Relaxed crystal structures

SrSiO3 (P-1), relaxed in r2SCAN+rVV10:
{"group": "P-1", "cell": {"a": 6.901, "b": 6.919, "c": 9.649, "alpha": 69.77, "beta": 83.08, "gamma": 75.65}, "sites": [["Sr", "2i", 0.0761, 0.4169, 0.3356], ["Sr", "2i", 0.2409, 0.2509, 0.9983], ["Sr", "2i", 0.4132, 0.7751, 0.3506], ["Si", "2i", 0.0471, 0.0173, 0.703], ["Si", "2i", 0.2697, 0.7713, 0.9787], ["Si", "2i", 0.3892, 0.6617, 0.7072], ["O", "2i", 0.0304, 0.7424, 0.3964], ["O", "2i", 0.1324, 0.6045, 0.0543], ["O", "2i", 0.1339, 0.1035, 0.2618], ["O", "2i", 0.1394, 0.9958, 0.8612], ["O", "2i", 0.2399, 0.8931, 0.6207], ["O", "2i", 0.2753, 0.4737, 0.7385], ["O", "2i", 0.3816, 0.8386, 0.0842], ["O", "2i", 0.4205, 0.3752, 0.4011], ["O", "2i", 0.4444, 0.6874, 0.8615]]}

LaSiTe3 (P21/c), relaxed in r2SCAN+rVV10:
{"group": "P2_1/c", "cell": {"a": 7.375, "b": 8.463, "c": 12.472, "beta": 124.43}, "sites": [["La", "4e", 0.2092, 0.1228, 0.2505], ["Si", "4e", 0.1337, 0.5936, 0.0623], ["Te", "4e", 0.09, 0.1828, 0.9389], ["Te", "4e", 0.2887, 0.6892, 0.9397], ["Te", "4e", 0.4122, 0.0266, 0.777]]}

InSiSe3 (P-31m), relaxed in r2SCAN+rVV10:
{"group": "P-31m", "cell": {"a": 6.519, "c": 6.788}, "sites": [["In", "2c", "1/3", "2/3", 0], ["Si", "2e", 0, 0, 0.1677], ["Se", "6k", 0.3362, 0, 0.2608]]}

GaSiO3 (P-31m), relaxed in r2SCAN+rVV10:
{"group": "P-31m", "cell": {"a": 4.648, "c": 6.063}, "sites": [["Ga", "2e", 0, 0, 0.3039], ["Si", "2c", "1/3", "2/3", 0], ["O", "6k", 0.3649, 0, 0.1606]]}

GaSiO3 (P1), relaxed in r2SCAN+rVV10:
{"group": "P1", "cell": {"a": 8.711, "b": 4.898, "c": 7.488, "alpha": 90.69, "beta": 115.28, "gamma": 88.84}, "sites": [["Ga", "1a", 0.104, 0.865, 0.096], ["Si", "1a", 0.8975, 0.3673, 0.8993], ["Si", "1a", 0.108, 0.8844, 0.5128], ["Si", "1a", 0.8941, 0.3893, 0.4905], ["Si", "1a", 0.379, 0.9132, 0.9383], ["Ga", "1a", 0.6235, 0.4114, 0.0552], ["Ga", "1a", 0.3904, 0.388, 0.2911], ["Ga", "1a", 0.631, 0.8868, 0.7104], ["O", "1a", 0.2881, 0.7444, 0.0516], ["O", "1a", 0.7363, 0.239, 0.9273], ["O", "1a", 0.077, 0.2301, 0.0449], ["O", "1a", 0.9032, 0.6948, 0.9387], ["O", "1a", 0.1789, 0.7923, 0.3556], ["O", "1a", 0.8501, 0.2936, 0.67], ["O", "1a", 0.0348, 0.6242, 0.5813], ["O", "1a", 0.9651, 1.1238, 0.4157], ["O", "1a", 0.2535, 1.0066, 0.7154], ["O", "1a", 0.7294, 0.5099, 0.3105], ["O", "1a", 0.5298, 0.7286, 0.9197], ["O", "1a", 0.4566, 0.1928, 0.0607]]}

GaSiO3 (P21), relaxed in r2SCAN+rVV10:
{"group": "P2_1", "cell": {"a": 8.828, "b": 4.822, "c": 14.312, "beta": 116.15}, "sites": [["Ga", "2a", 0.0935, 0.8339, 0.2919], ["Ga", "2a", 0.6159, 0.3983, 0.2703], ["Ga", "2a", 0.5571, 0.2274, 0.5218], ["Ga", "2a", 0.5945, 0.865, 0.0873], ["Si", "2a", 0.8728, 0.3409, 0.1847], ["Si", "2a", 0.1098, 0.9499, 0.0165], ["Si", "2a", 0.894, 0.3927, 0.487], ["Si", "2a", 0.3896, 0.9073, 0.2343], ["O", "2a", 0.3015, 0.7419, 0.2969], ["O", "2a", 0.7058, 0.214, 0.1924], ["O", "2a", 0.0486, 0.1914, 0.2537], ["O", "2a", 0.8908, 0.664, 0.2187], ["O", "2a", 0.19, 0.7857, 0.4366], ["O", "2a", 0.8197, 0.3152, 0.0597], ["O", "2a", 0.0034, 0.7155, 0.0432], ["O", "2a", 0.9583, 0.1166, 0.4487], ["O", "2a", 0.256, 0.0532, 0.126], ["O", "2a", 0.7592, 0.5571, 0.3896], ["O", "2a", 0.4947, 0.6978, 0.1937], ["O", "2a", 0.5045, 0.1465, 0.3102]]}

GaSiO3 (P43212), relaxed in r2SCAN+rVV10:
{"group": "P4_32_12", "cell": {"a": 5.162, "c": 22.493}, "sites": [["Ga", "4a", 0.2985, 0.2985, 0], ["Ga", "4a", 0.7186, 0.7186, 0], ["Si", "8b", 0.2535, 0.8153, 0.086], ["O", "8b", 0.2398, 0.111, 0.0655], ["O", "8b", 0.3288, 0.6374, 0.0283], ["O", "8b", 0.9821, 0.7173, 0.1145]]}

InSiSe3 (R-3), relaxed in r2SCAN+rVV10:
{"group": "R-3", "cell": {"a": 6.52, "c": 20.338}, "sites": [["In", "6c", 0, 0, 0.1667], ["Si", "6c", 0, 0, 0.4439], ["Se", "18f", -0.0002, 0.3363, 0.5869]]}
